Relaxed structures from a DFT study of Al at the Σ9 (221)[1-10] symmetric tilt grain boundary in fcc Ir

They can include metastable forms and reference structures, such as a clean host or a free molecule. Learned potentials proposed many of the starting structures, and made any amorphous part.

A slab (AlIr152), relaxed in r2SCAN with the first 24 atoms held:
153
Lattice="5.4376 8.1564 0 -5.4376 8.1564 0 0 0 36.75" pbc="T T F"
Ir -2.041 6.624 16.655
Ir 0.678 6.623 16.655
Ir 3.397 6.624 16.655
Ir 0.678 14.78 16.655
Ir -0.682 4.281 17.218
Ir 2.037 4.28 17.218
Ir -0.681 12.437 17.218
Ir 2.037 12.437 17.218
Ir 0.678 2.099 17.826
Ir -2.041 10.255 17.826
Ir 0.678 10.255 17.826
Ir 3.397 10.255 17.826
Ir -3.401 6.177 18.92
Ir -0.682 6.177 18.92
Ir 2.037 6.177 18.92
Ir -0.681 14.333 18.92
Ir -4.76 8.358 19.527
Ir -2.041 8.359 19.527
Ir 0.678 8.359 19.527
Ir 3.397 8.359 19.527
Ir -0.682 2.546 20.09
Ir -3.401 10.701 20.09
Ir -0.681 10.702 20.09
Ir 2.037 10.702 20.09
Al 2.037 4.178 5.988
Ir 0.67 1.99 6.474
Ir -2.037 10.146 6.475
Ir 0.675 10.111 6.501
Ir 3.398 10.111 6.502
Ir -0.684 7.929 7.078
Ir 2.036 7.945 7.063
Ir 4.758 7.928 7.079
Ir -3.402 7.958 7.072
Ir 0.671 5.693 7.619
Ir 3.4 5.694 7.618
Ir -2.043 5.715 7.697
Ir 0.676 13.87 7.697
Ir -0.71 3.438 8.219
Ir -0.656 11.595 8.218
Ir 2.036 11.603 8.208
Ir 2.036 3.4 8.328
Ir 0.673 1.138 8.958
Ir -2.035 9.295 8.958
Ir 0.682 9.287 8.957
Ir 3.394 9.286 8.959
Ir -3.4 7.016 9.592
Ir -0.681 7.009 9.602
Ir 2.037 6.992 9.579
Ir -0.683 15.166 9.601
Ir 0.677 4.749 10.196
Ir -2.039 4.753 10.199
Ir -2.039 12.904 10.195
Ir 0.678 12.91 10.2
Ir -0.686 2.491 10.854
Ir -3.401 10.636 10.892
Ir -0.678 10.648 10.853
Ir 2.037 10.647 10.858
Ir -4.762 8.376 11.488
Ir -2.043 8.377 11.489
Ir 0.677 8.375 11.473
Ir 3.393 8.374 11.473
Ir -3.401 6.126 12.147
Ir -0.684 6.126 12.143
Ir 2.037 6.123 12.137
Ir -0.68 14.282 12.144
Ir -2.041 3.884 12.763
Ir 0.676 3.883 12.765
Ir -2.038 12.039 12.765
Ir 0.679 12.04 12.763
Ir -0.686 1.597 13.398
Ir -3.401 9.746 13.4
Ir -0.677 9.753 13.398
Ir 2.037 9.753 13.399
Ir -4.761 7.482 14.072
Ir -2.043 7.483 14.072
Ir 0.678 7.477 14.067
Ir 3.395 7.477 14.068
Ir -3.401 5.226 14.697
Ir -0.683 5.226 14.696
Ir 2.036 5.225 14.693
Ir -0.683 13.383 14.696
Ir 0.678 2.955 15.314
Ir -2.041 11.112 15.315
Ir 0.678 11.113 15.318
Ir 3.397 11.113 15.318
Ir -3.401 8.846 15.966
Ir -0.68 8.846 15.961
Ir 2.037 8.846 15.959
Ir 4.753 8.846 15.961
Ir -2.041 4.769 20.785
Ir 0.678 4.769 20.786
Ir -2.041 12.925 20.786
Ir 0.678 12.925 20.785
Ir -3.4 7.034 21.428
Ir -0.681 7.035 21.428
Ir 2.038 7.035 21.428
Ir -0.681 15.191 21.428
Ir 0.677 1.147 22.05
Ir -2.041 9.303 22.05
Ir 0.677 9.303 22.05
Ir 3.396 9.303 22.05
Ir -0.682 3.4 22.676
Ir 2.037 3.4 22.676
Ir -0.682 11.556 22.676
Ir 2.037 11.556 22.676
Ir -2.04 5.675 23.345
Ir 0.679 5.675 23.346
Ir 3.397 5.675 23.346
Ir 0.679 13.832 23.345
Ir -3.399 7.962 23.983
Ir -0.68 7.962 23.983
Ir 2.039 7.962 23.983
Ir 4.758 7.962 23.983
Ir 0.679 2.046 24.601
Ir -2.04 10.203 24.601
Ir 0.678 10.203 24.602
Ir 3.397 10.203 24.602
Ir -0.682 4.299 25.27
Ir 2.037 4.299 25.27
Ir -0.682 12.456 25.27
Ir 2.037 12.456 25.27
Ir -2.04 6.569 25.886
Ir 0.679 6.569 25.886
Ir 3.398 6.569 25.886
Ir 0.679 14.726 25.886
Ir -3.397 8.821 26.549
Ir -0.678 8.821 26.549
Ir 2.041 8.821 26.549
Ir 4.76 8.821 26.549
Ir 0.68 2.929 27.143
Ir -2.039 11.086 27.143
Ir 0.68 11.086 27.143
Ir 3.398 11.086 27.143
Ir -3.398 5.224 27.784
Ir -0.679 5.224 27.784
Ir 2.04 5.224 27.784
Ir -0.679 13.38 27.784
Ir -4.759 7.517 28.538
Ir -2.041 7.517 28.538
Ir 0.678 7.517 28.538
Ir 3.397 7.517 28.538
Ir -0.683 1.631 29.047
Ir -3.402 9.787 29.047
Ir -0.683 9.787 29.047
Ir 2.036 9.787 29.047
Ir -2.041 3.847 29.663
Ir 0.678 3.848 29.663
Ir -2.041 12.004 29.663
Ir 0.678 12.004 29.663
Ir -3.399 6.023 30.245
Ir -0.68 6.023 30.245
Ir 2.039 6.023 30.245
Ir -0.68 14.179 30.245
